Relaxed surfaces of PdSSe (P21/c)

Miller indices refer to the conventional cell with roughly a = 5.6 Å, b = 5.7 Å, c = 7.9 Å, beta = 90.3°. A slab's termination, or an adsorbate's site, needn't be the most stable one. Unless it was free, the lattice is the bulk crystal's, which may come from another functional.

A (001) slab (8 Pd, 8 S and 8 Se atoms), relaxed in r2SCAN+rVV10:
24
Lattice="5.5962 0 0 0 5.705 0 0 0 27.4709" pbc="T T F"
Se 2.021 3.49 7.126
S 0.423 0.653 7.372
Pd 5.43 2.843 7.972
Pd 2.602 5.687 7.984
S 4.81 5.04 8.498
Se 3.208 2.208 8.734
Se 1.853 5.074 10.992
S 0.251 2.203 11.232
Pd 5.244 0.007 11.792
Pd 2.449 2.859 11.792
S 4.644 3.518 12.36
Se 3.043 0.646 12.602
Se 1.673 3.498 14.869
S 0.072 0.665 15.111
Pd 2.267 0.006 15.679
Pd 5.068 2.86 15.679
S 4.465 5.056 16.239
Se 2.863 2.222 16.479
Se 1.507 5.061 18.737
S 5.501 2.188 18.973
Pd 2.114 2.835 19.487
Pd 4.882 5.695 19.499
S 4.292 3.506 20.099
Se 2.694 0.638 20.344
